Relaxed surfaces of HfTiIn5 (Cmmm)

Miller indices refer to the conventional cell with roughly a = 14.3 Å, b = 14.3 Å, c = 3.1 Å. A slab's termination, or an adsorbate's site, needn't be the most stable one. Unless it was free, the lattice is the bulk crystal's, which may come from another functional.

A (110) slab (8 Hf, 40 In and 8 Ti atoms), relaxed in RPBE:
56
Lattice="3.0717 0 0 0 20.7794 0 0 0 35.778" pbc="T T F"
In 0 15.168 7.443
In 0 8.348 7.866
In 0 18.218 8.056
In 0 0.769 9.466
In 0 11.23 9.51
Ti 1.536 13.79 9.588
Ti 1.536 3.333 9.701
In 0 5.861 10.063
In 0 16.228 10.509
Hf 1.536 8.571 10.684
Hf 1.536 18.992 10.725
In 0 13.486 12.111
In 0 3.21 12.163
In 0 0.154 12.589
In 0 10.45 12.594
In 0 7.348 13.241
In 0 17.835 13.345
Hf 1.536 12.287 14.633
Hf 1.536 1.912 14.666
In 0 4.654 14.928
In 0 15.041 14.883
In 0 9.709 15.642
In 0 20.135 15.677
Ti 1.536 7.112 15.967
Ti 1.536 17.505 15.982
In 0 2.285 17.342
In 0 12.653 17.323
In 0 5.319 17.906
In 0 15.681 17.874
In 0 18.715 18.437
In 0 8.347 18.456
Ti 1.536 3.495 19.798
Ti 1.536 13.888 19.812
In 0 0.865 20.103
In 0 11.291 20.138
In 0 5.959 20.896
In 0 16.346 20.851
Hf 1.536 8.713 21.147
Hf 1.536 19.088 21.113
In 0 3.165 22.434
In 0 13.652 22.538
In 0 0.067 23.19
In 0 10.55 23.185
In 0 17.79 23.616
In 0 7.514 23.669
Hf 1.536 2.009 25.054
Hf 1.536 12.429 25.095
In 0 4.772 25.271
In 0 15.139 25.716
Ti 1.536 17.668 26.077
Ti 1.536 7.209 26.192
In 0 9.769 26.269
In 0 20.231 26.313
In 0 2.782 27.723
In 0 12.652 27.913
In 0 5.831 28.337

A (110) slab with H added as an adsorbate (1 H, 16 Hf, 80 In and 16 Ti atoms, net moment 0.5 μB), relaxed in RPBE with the first 58 atoms held:
113
Lattice="6.1434 0 0 0 20.7794 0 0 0 35.778" pbc="T T F"
In 0 15.168 6.193
In 3.072 15.168 6.193
In 0 8.348 6.616
In 3.072 8.348 6.616
In 0 18.218 6.806
In 3.072 18.218 6.806
In 0 0.769 8.216
In 3.072 0.769 8.216
In 0 11.23 8.26
In 3.072 11.23 8.26
Ti 1.536 13.79 8.338
Ti 4.608 13.79 8.338
Ti 1.536 3.333 8.451
Ti 4.608 3.333 8.451
In 0 5.861 8.813
In 3.072 5.861 8.813
In 0 16.228 9.259
In 3.072 16.228 9.259
Hf 1.536 8.571 9.434
Hf 4.608 8.571 9.434
Hf 1.536 18.992 9.475
Hf 4.608 18.992 9.475
In 0 3.21 10.913
In 3.072 3.21 10.913
In 0 13.486 10.861
In 3.072 13.486 10.861
In 0 0.154 11.339
In 3.072 0.154 11.339
In 0 10.45 11.344
In 3.072 10.45 11.344
In 0 7.348 11.991
In 3.072 7.348 11.991
In 0 17.835 12.095
In 3.072 17.835 12.095
Hf 1.536 1.912 13.416
Hf 4.608 1.912 13.416
Hf 1.536 12.287 13.383
Hf 4.608 12.287 13.383
In 0 15.041 13.633
In 3.072 15.041 13.633
In 0 4.654 13.678
In 3.072 4.654 13.678
In 0 9.709 14.392
In 3.072 9.709 14.392
In 0 20.135 14.427
In 3.072 20.135 14.427
Ti 1.536 7.112 14.717
Ti 4.608 7.112 14.717
Ti 1.536 17.505 14.732
Ti 4.608 17.505 14.732
In 0 2.285 16.092
In 3.072 2.285 16.092
In 0 12.653 16.073
In 3.072 12.653 16.073
In 0 15.681 16.624
In 3.072 15.681 16.624
In 0 5.319 16.656
In 3.072 5.319 16.656
In 0 8.343 17.199
In 3.072 8.345 17.202
In 0 18.714 17.193
In 3.072 18.712 17.193
Ti 1.54 3.497 18.54
Ti 4.603 3.497 18.54
Ti 1.539 13.888 18.548
Ti 4.605 13.888 18.548
In 0 0.859 18.833
In 3.072 0.858 18.851
In 0 11.275 18.857
In 3.072 11.289 18.88
In 0 5.963 19.635
In 3.072 5.958 19.641
In 0 16.345 19.611
In 3.072 16.348 19.624
Hf 1.536 8.709 19.886
Hf 4.607 8.709 19.886
Hf 1.537 19.078 19.878
Hf 4.607 19.078 19.878
In 0 3.186 21.167
In 3.072 3.154 21.17
In 0 13.607 21.224
In 3.072 13.65 21.278
In 0 0.131 21.879
In 3.072 0.071 21.93
In 0 10.55 21.904
In 3.072 10.54 21.916
In 0 7.513 22.406
In 3.072 7.513 22.408
In 0 17.874 22.392
In 3.072 17.79 22.45
Hf 1.538 2.017 23.784
Hf 4.606 2.017 23.784
Hf 1.537 12.42 23.813
Hf 4.606 12.42 23.813
In 0 4.779 23.996
In 3.072 4.772 24.007
In 0 15.109 24.186
In 3.072 15.155 24.539
Ti 1.539 7.209 24.929
Ti 4.604 7.209 24.929
Ti 1.412 17.639 24.928
Ti 4.731 17.639 24.928
In 0 9.759 24.978
In 3.072 9.779 25.015
In 3.072 20.179 25.023
In 0 20.267 24.984
H 0 17.319 26.129
In 0 2.805 26.455
In 3.072 2.764 26.453
In 0 12.674 26.593
In 3.072 12.662 26.679
In 0 5.846 27.061
In 3.072 5.824 27.063
